Relaxed structures: Fm-3m Th(100) on I41md NbAs(001)

1 cell of Th(100) on 1 of NbAs(001), with [01-1] along [010]; the film is strained by −2.7% and −2.7% in the plane and +6.0% along its normal. The learned potential PET-MAD placed the film on the substrate, for up to three pairs of terminations. DFT then relaxed up to 6 Å on each side of the interface, with the rest of the substrate held and the rest of the film rigid, and the same atoms of each slab alone.

The interface (As4Nb4Th5), relaxed in r2SCAN+rVV10:
13
Lattice="3.4535 0 0 0 3.4535 0 0 0 35.84" pbc="T T F"
As 1.724 1.72 6.84
Nb 0 3.447 7.764
As 0.001 1.72 9.763
Nb 1.728 3.448 10.736
As 0.002 3.448 12.702
Nb 1.728 1.721 13.677
As 1.728 3.448 15.632
Nb 0.001 1.721 16.58
Th 1.727 3.447 18.777
Th 0 1.718 21.313
Th 1.727 3.444 23.802
Th 0.002 1.718 26.433
Th 1.726 3.449 28.888

The strained slab of Fm-3m Th(100) alone (Th5), relaxed in r2SCAN+rVV10:
5
Lattice="3.4535 0 0 0 3.4535 0 0 0 24" pbc="T T F"
Th 1.722 3.442 6.836
Th 3.449 1.714 9.387
Th 1.722 3.44 11.987
Th 3.451 1.714 14.618
Th 1.722 3.445 17.073
